Relaxed surfaces of Mo5P6 (Pm)

Miller indices refer to the conventional cell with roughly a = 5.6 Å, b = 3.2 Å, c = 36.5 Å, beta = 93.3°. A slab's termination, or an adsorbate's site, needn't be the most stable one. Unless it was free, the lattice is the bulk crystal's, which may come from another functional.

A (001) slab (20 Mo and 24 P atoms), relaxed in r2SCAN with the first 32 atoms held:
44
Lattice="3.2415 0 0 0 5.6047 0 0 0 49.0298" pbc="T T F"
P 1.621 1.841 13.143
P 0 4.618 13.116
Mo 0 2.764 14.714
Mo 1.621 5.562 14.705
P 1.621 1.826 16.29
P 0 4.633 16.283
Mo 0 2.764 17.885
Mo 1.621 5.562 17.884
P 1.621 1.829 19.463
P 0 4.631 19.466
Mo 0 2.762 21.063
Mo 1.621 5.565 21.063
P 1.621 1.829 22.648
P 0 4.631 22.649
Mo 0 2.762 24.242
Mo 1.621 5.565 24.243
P 1.621 1.829 25.833
P 0 4.632 25.832
Mo 0 2.763 27.422
Mo 1.621 5.564 27.423
P 1.621 1.829 29.016
P 0 4.632 29.017
Mo 0 2.763 30.603
Mo 1.621 5.564 30.601
P 1.621 1.829 32.199
P 0 4.632 32.202
Mo 0 2.76 33.783
Mo 1.621 5.567 33.779
P 1.621 1.831 35.383
P 0 4.629 35.375
Mo 1.621 5.571 36.948
Mo 0 2.756 36.964
P 1.621 2.52 7.889
P 0 4.019 7.893
P 0 4.567 10.04
P 1.621 1.894 10.051
Mo 1.621 5.566 11.494
Mo 0 2.757 11.576
P 1.621 1.827 38.537
P 0 4.633 38.526
Mo 0 2.765 40.16
Mo 1.621 5.561 40.155
P 1.621 1.827 41.715
P 0 4.633 41.719

A (110) slab (80 Mo and 96 P atoms), relaxed in r2SCAN with the first 70 atoms held:
176
Lattice="6.4745 0 0 -2.0675 36.5233 0 0 0 25.8454" pbc="T T F"
Mo 0.29 9.355 10.981
Mo 3.6 9.374 11.024
Mo 0.325 12.546 11.106
Mo 3.559 12.537 11.103
Mo 0.325 15.715 11.209
Mo 3.559 15.714 11.207
Mo 0.323 18.892 11.312
Mo 3.561 18.891 11.313
Mo 0.324 22.069 11.417
Mo 3.561 22.07 11.417
Mo 0.324 25.247 11.521
Mo 3.561 25.248 11.521
Mo 0.324 28.426 11.625
Mo 3.561 28.425 11.625
Mo 0.322 31.604 11.728
Mo 3.563 31.6 11.73
Mo 0.318 34.784 11.83
Mo 3.566 34.767 11.836
Mo 5.589 1.403 11.913
P 5.176 7.733 11.882
P 1.951 7.86 11.893
Mo 2.433 1.454 11.962
P 1.93 10.919 11.981
P 5.189 10.945 11.995
P 2.373 5.707 12.067
P 1.943 14.084 12.092
P 5.176 14.091 12.09
P 1.941 17.265 12.195
P 5.179 17.262 12.195
P 1.941 20.446 12.3
P 5.179 20.445 12.3
P -1.295 23.628 12.404
P 1.942 23.627 12.404
P -1.296 26.809 12.508
P 1.942 26.811 12.508
P -1.296 29.991 12.612
P 1.942 29.994 12.613
P 0.35 5.064 12.748
P -1.294 33.173 12.718
P 1.94 33.166 12.715
P 1.947 36.3 12.822
P -1.298 36.352 12.82
P 0.734 2.88 12.899
P 4.046 3.003 12.946
Mo 1.978 9.282 13.828
Mo 5.141 9.263 13.785
Mo 1.936 12.445 13.908
Mo 5.177 12.454 13.91
Mo 1.936 15.622 14.012
Mo 5.176 15.624 14.014
Mo 1.938 18.8 14.117
Mo 5.175 18.8 14.117
Mo 1.938 21.978 14.221
Mo 5.175 21.977 14.221
Mo -1.299 25.155 14.326
Mo 1.938 25.156 14.325
Mo -1.299 28.334 14.43
Mo 1.938 28.333 14.429
Mo -1.301 31.512 14.533
Mo 1.94 31.508 14.534
Mo -1.305 34.692 14.635
Mo 1.943 34.676 14.64
Mo 3.966 1.311 14.718
P 3.553 7.641 14.686
P 0.328 7.768 14.697
Mo 0.811 1.362 14.767
P 0.307 10.827 14.786
P 3.567 10.853 14.799
P 0.32 13.992 14.897
P 3.553 13.999 14.895
P 5.642 2.953 8.033
Mo 1.921 9.436 8.409
Mo 5.226 9.421 8.447
Mo 1.955 12.623 8.561
Mo 5.179 12.622 8.565
Mo 1.944 15.796 8.667
Mo 5.183 15.797 8.667
Mo 1.943 18.972 8.767
Mo 5.18 18.972 8.768
P 3.854 5.741 8.893
Mo 1.943 22.152 8.877
Mo 5.179 22.152 8.877
Mo -1.295 25.332 8.981
Mo 1.942 25.332 8.981
P 0.345 7.78 9.087
P 3.6 7.837 9.115
P 0.339 11.016 9.145
P 3.562 10.987 9.134
Mo -1.298 28.513 9.085
Mo 1.944 28.513 9.086
P 0.327 14.184 9.24
Mo -1.297 31.685 9.197
Mo 1.943 31.683 9.196
Mo 0.596 1.511 9.28
Mo 4.173 1.543 9.299
P 3.565 14.189 9.253
Mo -1.288 34.869 9.291
Mo 1.933 34.86 9.28
P 0.326 17.364 9.356
P 3.562 17.364 9.351
P 0.325 20.54 9.458
P 3.561 20.54 9.46
P 0.323 23.721 9.564
P 3.561 23.721 9.564
P 0.323 26.903 9.668
P 3.561 26.901 9.667
P 0.323 30.08 9.771
P 3.561 30.081 9.773
P 2.075 5.151 9.941
P 0.323 33.263 9.882
P 3.56 33.268 9.855
P 0.327 36.505 9.926
P 2.37 2.966 10.001
P 3.549 36.388 10.042
P 5.621 3.303 10.234
P 0.527 5.598 14.9
P 0.318 17.169 14.989
P 3.557 17.168 14.989
P 0.319 20.353 15.086
P 3.557 20.353 15.087
P 0.32 23.536 15.189
P 3.556 23.535 15.189
P 0.32 26.712 15.292
P 3.556 26.711 15.291
P 4.906 4.988 15.425
P 0.32 29.893 15.397
P 3.557 29.89 15.397
P 0.318 33.065 15.518
P 3.559 33.068 15.523
P 0.32 36.188 15.597
P 3.561 36.225 15.575
P 5.552 2.828 15.785
P 2.441 2.855 15.842
Mo 0.404 9.183 16.624
Mo 3.591 9.279 16.557
Mo 0.345 12.348 16.673
Mo 3.568 12.375 16.682
Mo 0.32 15.534 16.764
Mo 3.569 15.54 16.763
Mo 0.321 18.71 16.853
Mo 3.561 18.713 16.852
Mo 0.322 21.888 16.952
Mo 3.556 21.889 16.953
Mo 0.321 25.061 17.058
Mo 3.555 25.063 17.058
Mo 0.32 28.236 17.163
Mo 3.557 28.234 17.159
P 2.116 7.601 17.292
Mo 0.319 31.399 17.271
Mo 3.561 31.396 17.269
Mo 2.434 1.122 17.433
Mo 5.563 1.112 17.428
Mo 0.348 34.56 17.412
Mo 3.533 34.561 17.41
P 4.77 5.665 17.605
P 5.162 7.815 17.558
P 1.976 10.819 17.727
P 5.209 10.813 17.714
P 2.557 5.656 17.847
P 1.948 13.92 17.778
P 5.193 13.894 17.762
P 1.943 17.073 17.835
P 5.179 17.086 17.847
P 1.939 20.262 17.934
P 5.178 20.269 17.936
P -1.299 23.446 18.042
P 1.939 23.446 18.045
P -1.299 26.616 18.155
P 1.939 26.617 18.157
P -1.298 29.769 18.256
P 1.939 29.77 18.257
P -1.302 32.943 18.363
P 1.943 32.936 18.372
P -1.301 36.129 18.454
P 1.945 36.171 18.466
P 0.753 1.683 19.113

A (11-2) slab (80 Mo and 96 P atoms), relaxed in r2SCAN with the first 74 atoms held:
176
Lattice="6.4745 0 0 1.1613 36.7699 0 0 0 27.5117" pbc="T T F"
P 3.536 12.027 11.477
P 6.795 12.055 11.486
Mo 3.544 26.455 11.622
Mo 6.782 26.455 11.622
P 1.923 34.462 11.594
P 5.164 34.47 11.596
P 0.308 8.863 11.865
P 3.557 8.99 11.856
Mo 3.544 23.299 12.004
Mo 6.781 23.298 12.004
P 1.925 31.313 11.977
P 5.162 31.309 11.977
P 3.979 6.889 12.356
Mo 3.544 20.141 12.386
Mo 6.781 20.142 12.385
P 5.162 28.149 12.359
P 1.925 28.15 12.359
P 1.925 24.988 12.742
P 5.162 24.989 12.742
Mo 3.542 16.985 12.766
Mo 6.782 16.987 12.768
Mo 0.721 2.612 12.861
Mo 4.039 2.67 12.902
P 1.955 6.358 13.128
Mo 3.542 13.829 13.148
Mo 6.783 13.839 13.149
P 1.924 21.828 13.124
P 5.162 21.828 13.124
Mo 1.926 36.248 13.266
Mo 5.153 36.264 13.258
Mo 6.747 10.666 13.512
P 1.924 18.668 13.506
P 5.162 18.665 13.507
P 2.34 4.222 13.61
P 5.652 4.351 13.638
Mo 3.583 10.691 13.552
Mo 1.923 33.102 13.645
Mo 5.157 33.106 13.643
P 1.926 15.509 13.889
P 5.159 15.515 13.886
P 5.62 1.144 14.007
P 2.376 1.195 13.997
Mo 1.921 29.948 14.026
Mo 5.159 29.949 14.026
P 1.913 12.364 14.262
P 5.172 12.392 14.272
Mo 1.921 26.792 14.407
Mo 5.159 26.792 14.408
P 3.541 34.807 14.382
P 6.774 34.799 14.38
P 1.934 9.327 14.642
P 5.159 9.2 14.65
Mo 1.921 23.636 14.789
Mo 5.158 23.635 14.789
P 3.539 31.646 14.763
P 6.777 31.65 14.763
P 2.356 7.226 15.142
P 3.539 28.486 15.145
P 6.777 28.487 15.145
Mo 1.921 20.478 15.171
Mo 5.158 20.479 15.171
P 3.539 25.326 15.528
P 6.777 25.325 15.528
Mo 5.572 2.949 15.647
Mo 1.919 17.322 15.552
Mo 5.159 17.324 15.554
Mo 2.416 3.007 15.688
P 0.332 6.695 15.913
Mo 1.919 14.166 15.934
Mo 5.16 14.176 15.935
P 3.539 22.165 15.91
P 6.776 22.165 15.91
Mo 3.53 36.601 16.044
Mo 6.778 36.585 16.052
Mo 0.781 1.951 7.521
Mo 3.865 2.131 7.512
Mo 5.121 35.588 7.876
Mo 1.904 35.667 7.941
P 5.661 3.664 8.046
P 2.123 3.849 8.084
P 0.397 5.495 8.101
P 5.506 0.536 8.247
Mo 1.912 32.458 8.299
Mo 5.147 32.466 8.305
P 2.42 0.518 8.366
Mo 1.922 29.301 8.697
Mo 5.156 29.299 8.693
P 3.512 34.118 8.722
P 6.77 34.126 8.727
Mo 1.923 26.145 9.094
Mo 5.161 26.143 9.093
P 3.536 30.961 9.129
P 6.77 30.958 9.123
P 0.295 9.177 9.493
Mo 1.924 22.992 9.479
Mo 5.162 22.992 9.48
P 3.541 27.8 9.528
P 6.777 27.801 9.528
Mo 1.924 19.837 9.862
Mo 5.163 19.837 9.862
P 3.542 24.647 9.922
P 6.78 24.646 9.922
Mo 5.589 2.279 10.028
Mo 2.309 2.39 10.019
Mo 1.927 16.688 10.247
Mo 5.162 16.689 10.245
P 0.19 6.019 10.253
P 4.353 6.015 10.302
P 3.543 21.491 10.303
P 6.781 21.491 10.302
Mo 3.534 35.934 10.423
Mo 6.751 35.93 10.406
Mo 1.933 13.535 10.606
Mo 5.158 13.529 10.614
P 3.544 18.338 10.683
P 6.781 18.335 10.682
P 4.018 3.907 10.826
Mo 1.846 10.371 10.816
Mo 5.237 10.381 10.835
Mo 3.544 32.776 10.818
Mo 6.771 32.772 10.813
P 0.647 3.91 10.855
P 3.547 15.181 11.061
P 6.78 15.177 11.051
P 0.742 0.826 11.18
P 3.964 0.852 11.199
Mo 3.543 29.614 11.21
Mo 6.779 29.613 11.209
P 3.988 4.642 16.304
Mo 5.141 10.988 16.29
P 3.539 19.011 16.274
P 6.777 19.013 16.274
Mo 1.928 11.018 16.35
Mo 3.533 33.437 16.379
Mo 6.78 33.436 16.38
P 0.684 4.53 16.472
P 3.537 15.862 16.668
P 6.778 15.86 16.672
Mo 3.539 30.277 16.753
Mo 6.777 30.276 16.753
P 3.994 1.436 16.936
P 0.749 1.518 16.915
P 3.547 12.738 17.009
P 6.765 12.728 17.008
Mo 3.541 27.122 17.135
Mo 6.776 27.121 17.135
P 1.922 35.161 17.248
P 5.153 35.137 17.261
P 0.312 9.579 17.505
P 3.526 9.601 17.545
Mo 3.54 23.967 17.517
Mo 6.776 23.965 17.518
P 1.919 31.992 17.589
P 5.157 32.001 17.584
P 6.681 7.5 17.904
Mo 3.539 20.81 17.898
Mo 6.775 20.813 17.894
P 1.921 28.822 17.972
P 5.158 28.828 17.97
Mo 3.537 17.667 18.272
Mo 6.778 17.673 18.27
P 1.921 25.663 18.357
P 5.158 25.664 18.359
Mo 3.571 14.53 18.679
Mo 6.75 14.535 18.681
P 1.92 22.511 18.746
P 5.158 22.511 18.747
Mo 3.563 11.445 18.977
Mo 6.74 11.472 18.974
P 1.92 19.375 19.117
P 5.158 19.374 19.119
P 1.916 16.229 19.494
P 5.161 16.238 19.504
P 1.924 13.081 19.843
P 5.158 13.004 19.859
P 1.906 11.1 20.735

A (100) slab (40 Mo and 48 P atoms), relaxed in r2SCAN with the first 35 atoms held:
88
Lattice="3.2415 0 0 0 36.5818 0 0 0 25.8283" pbc="T T F"
P 0 15.912 10.92
P 0 12.736 11.128
Mo 1.621 27.061 11.171
P 0 9.558 11.336
Mo 1.621 23.9 11.33
P 0 6.379 11.544
Mo 1.621 20.728 11.538
P 0 3.213 11.748
Mo 1.621 17.556 11.748
P 0 0.083 11.961
Mo 1.621 14.382 11.955
Mo 1.621 11.21 12.163
P 0 33.447 12.209
Mo 1.621 8.038 12.37
Mo 1.621 4.867 12.58
Mo 1.621 1.705 12.79
P 1.621 28.788 12.883
Mo 1.621 35.131 12.946
P 1.621 25.582 13.108
P 1.621 22.44 13.298
P 1.621 19.274 13.508
P 1.621 16.096 13.716
P 1.621 12.918 13.924
Mo 0 27.258 13.882
P 1.621 9.742 14.132
Mo 0 24.074 14.131
P 1.621 6.565 14.339
Mo 0 20.91 14.338
P 1.621 3.389 14.55
Mo 0 17.738 14.543
P 1.621 31.545 14.61
P 1.621 0.214 14.753
Mo 0 14.566 14.751
P 1.621 33.748 14.911
Mo 0 11.393 14.96
P 1.621 27.179 6.555
P 1.621 25.24 7.474
P 1.621 22.007 7.658
P 1.621 18.865 7.861
P 1.621 15.729 8.064
P 1.621 12.558 8.287
Mo 0 26.799 8.428
P 1.621 9.372 8.499
Mo 0 23.691 8.553
P 1.621 6.188 8.699
Mo 0 20.529 8.804
P 1.621 3.024 8.866
Mo 0 17.374 9.007
P 1.621 36.506 9.083
Mo 0 14.203 9.213
Mo 0 11.03 9.424
P 1.621 31.28 9.371
P 1.621 33.451 9.377
Mo 0 7.858 9.633
Mo 0 4.684 9.828
Mo 0 1.516 10.02
P 0 28.533 10.099
P 0 25.383 10.325
Mo 0 34.938 10.295
P 0 22.251 10.496
P 0 19.078 10.73
P 0 30.69 10.772
Mo 0 8.215 15.198
Mo 0 5.036 15.417
Mo 0 1.849 15.634
P 0 28.911 15.768
P 0 25.769 15.896
Mo 0 35.238 15.854
P 0 22.609 16.146
P 0 31.073 16.052
P 0 19.449 16.342
P 0 16.279 16.549
Mo 1.621 27.369 16.497
Mo 1.621 24.237 16.655
P 0 13.105 16.758
Mo 1.621 21.073 16.886
P 0 9.933 16.981
Mo 1.621 17.903 17.083
P 0 6.755 17.206
Mo 1.621 14.733 17.283
P 0 3.575 17.421
Mo 1.621 11.564 17.497
P 0 0.387 17.638
Mo 1.621 8.387 17.722
P 0 33.801 17.785
Mo 1.621 5.208 17.939
Mo 1.621 2.029 18.158
Mo 1.621 35.423 18.433

A (110) slab (80 Mo and 96 P atoms), relaxed in r2SCAN with the first 83 atoms held:
176
Lattice="6.4745 0 0 -2.0675 36.5233 0 0 0 24.9593" pbc="T T F"
Mo 0.325 12.546 10.219
Mo 3.559 12.537 10.217
Mo 0.325 15.715 10.323
Mo 3.559 15.714 10.321
Mo 0.323 18.892 10.426
Mo 3.561 18.891 10.427
Mo 0.324 22.069 10.531
Mo 3.561 22.07 10.531
Mo 0.324 25.247 10.635
Mo 3.561 25.248 10.635
Mo 0.324 28.426 10.739
Mo 3.561 28.425 10.739
Mo 0.322 31.604 10.842
Mo 3.563 31.6 10.844
Mo 0.318 34.784 10.944
Mo 3.566 34.767 10.949
Mo 5.589 1.403 11.027
P 5.176 7.733 10.996
P 1.951 7.86 11.007
Mo 2.433 1.454 11.076
P 1.93 10.919 11.095
P 5.189 10.945 11.109
P 2.373 5.707 11.181
P 1.943 14.084 11.206
P 5.176 14.091 11.204
P 1.941 17.265 11.309
P 5.179 17.262 11.309
P 1.941 20.446 11.414
P 5.179 20.445 11.414
P -1.295 23.628 11.518
P 1.942 23.627 11.518
P -1.296 26.809 11.622
P 1.942 26.811 11.622
P -1.296 29.991 11.726
P 1.942 29.994 11.727
P -1.294 33.173 11.832
P 1.94 33.166 11.829
P 0.35 5.064 11.862
P 1.947 36.3 11.936
P -1.298 36.352 11.934
P 0.734 2.88 12.013
P 4.046 3.003 12.06
Mo 1.978 9.282 12.942
Mo 5.141 9.263 12.899
Mo 1.936 12.445 13.022
Mo 5.177 12.454 13.024
Mo 1.936 15.622 13.126
Mo 5.176 15.624 13.128
Mo 1.938 18.8 13.231
Mo 5.175 18.8 13.231
Mo 1.938 21.978 13.335
Mo 5.175 21.977 13.335
Mo -1.299 25.155 13.439
Mo 1.938 25.156 13.439
Mo -1.299 28.334 13.543
Mo 1.938 28.333 13.543
Mo -1.301 31.512 13.646
Mo 1.94 31.508 13.648
Mo -1.305 34.692 13.748
Mo 3.966 1.311 13.832
P 3.553 7.641 13.8
P 0.328 7.768 13.811
Mo 1.943 34.676 13.754
Mo 0.811 1.362 13.881
P 0.307 10.827 13.899
P 3.567 10.853 13.913
P 0.75 5.615 13.985
P 0.32 13.992 14.011
P 3.553 13.999 14.009
P 0.318 17.173 14.114
P 3.556 17.17 14.114
P 0.319 20.354 14.218
P 3.556 20.354 14.218
P 0.319 23.535 14.323
P 3.556 23.536 14.323
P 0.319 26.719 14.427
P 3.556 26.718 14.427
P 0.319 29.902 14.531
P 3.556 29.899 14.531
P 0.317 33.074 14.634
P 3.558 33.081 14.636
P 0.324 36.209 14.74
P 3.554 36.26 14.738
Mo 1.93 9.417 7.532
Mo 5.23 9.416 7.548
Mo 1.956 12.616 7.673
Mo 5.183 12.62 7.677
Mo 1.944 15.795 7.779
Mo 5.183 15.796 7.781
Mo 1.944 18.972 7.88
Mo 5.18 18.971 7.883
Mo 1.943 22.152 7.992
Mo 5.18 22.151 7.992
P 3.975 5.691 8.09
Mo -1.295 25.33 8.096
Mo 1.942 25.331 8.097
P 0.344 7.76 8.183
P 3.629 7.799 8.194
P 3.568 10.985 8.235
Mo -1.295 28.511 8.194
Mo 1.942 28.511 8.195
P 0.343 11.009 8.254
Mo -1.298 31.683 8.302
Mo 1.943 31.683 8.302
Mo 0.699 1.484 8.43
P 0.329 14.182 8.352
P 3.565 14.187 8.365
Mo 1.927 34.847 8.395
Mo -1.286 34.853 8.402
Mo 4.068 1.513 8.466
P 0.326 17.363 8.47
P 3.562 17.363 8.465
P 0.325 20.539 8.572
P 3.561 20.54 8.574
P 0.324 23.72 8.677
P 3.561 23.721 8.677
P 0.323 26.901 8.782
P 3.561 26.901 8.78
P 0.323 30.077 8.882
P 3.56 30.075 8.888
P 2.116 5.179 9.048
P 0.321 33.245 8.996
P 3.561 33.258 8.977
P 3.554 36.387 9.103
P 0.324 36.46 9.086
P 2.372 3.005 9.186
P 5.634 3.129 9.242
Mo 0.275 9.321 10.075
Mo 3.618 9.352 10.098
P 5.199 4.994 14.671
P 5.592 2.811 14.795
P 2.386 2.9 14.881
Mo 0.407 9.188 15.721
Mo 3.526 9.176 15.676
Mo 0.323 12.352 15.784
Mo 3.57 12.363 15.79
Mo 0.314 15.533 15.88
Mo 3.566 15.532 15.882
Mo 0.321 18.712 15.979
Mo 3.558 18.711 15.979
Mo 0.321 21.889 16.081
Mo 3.555 21.889 16.082
Mo 0.32 25.063 16.186
Mo 3.557 25.064 16.184
Mo 0.32 28.244 16.291
Mo 3.558 28.244 16.291
P 1.959 7.535 16.404
Mo 0.323 31.421 16.401
Mo 3.551 31.425 16.403
Mo 0.328 34.59 16.528
Mo 3.555 34.613 16.519
Mo 2.337 1.198 16.621
Mo 5.689 1.273 16.62
P 5.484 5.597 16.798
P 5.227 7.795 16.786
P 1.961 10.832 16.814
P 5.172 10.751 16.792
P 1.94 13.914 16.89
P 5.186 13.886 16.876
P 1.94 17.066 16.958
P 5.176 17.082 16.965
P 1.939 20.257 17.063
P 5.176 20.266 17.066
P -1.299 23.442 17.171
P 1.939 23.444 17.173
P -1.299 26.628 17.271
P 1.938 26.624 17.273
P 3.975 2.767 17.425
P -1.3 29.816 17.383
P 1.938 29.81 17.379
P 0.763 2.769 17.549
P -1.299 32.971 17.514
P 1.944 32.996 17.509
P 3.637 4.826 17.639
P 1.94 36.135 17.636
P -1.3 36.042 17.667
